Relaxed crystal structures

LaSbS3 (Pnma), relaxed in r2SCAN+rVV10:
{"group": "Pnma", "cell": {"a": 7.787, "b": 4.15, "c": 14.415}, "sites": [["La", "4c", 0.9179, 0.25, 0.6497], ["Sb", "4c", 0.1173, 0.25, 0.0742], ["S", "4c", 0.0322, 0.25, 0.8451], ["S", "4c", 0.1726, 0.25, 0.4888], ["S", "4c", 0.3157, 0.25, 0.2039]]}
